Relaxed crystal structures

SrPt3Tl2 (P6/mmm), relaxed in r2SCAN:
{"group": "P6/mmm", "cell": {"a": 5.83, "c": 4.427}, "sites": [["Sr", "1a", 0, 0, 0], ["Pt", "3g", 0.5, 0, 0.5], ["Tl", "2c", "1/3", "2/3", 0]]}

SrPt3In2 (P6/mmm), relaxed in r2SCAN:
{"group": "P6/mmm", "cell": {"a": 5.823, "c": 4.278}, "sites": [["Sr", "1a", 0, 0, 0], ["Pt", "3g", 0.5, 0, 0.5], ["In", "2c", "1/3", "2/3", 0]]}

SrPt3In2 (P6mm), relaxed in r2SCAN:
{"group": "P6mm", "cell": {"a": 5.804, "c": 4.353}, "sites": [["Sr", "1a", 0, 0, 0.1], ["Pt", "3c", 0.5, 0, 0.3921], ["In", "2b", "1/3", "2/3", -0.1138]]}

SrPtSi (I41md), relaxed in r2SCAN:
{"group": "I4_1md", "cell": {"a": 4.431, "c": 13.853}, "sites": [["Sr", "4a", 0, 0, 0], ["Pt", "4a", 0, 0, 0.5886], ["Si", "4a", 0, 0, 0.4169]]}
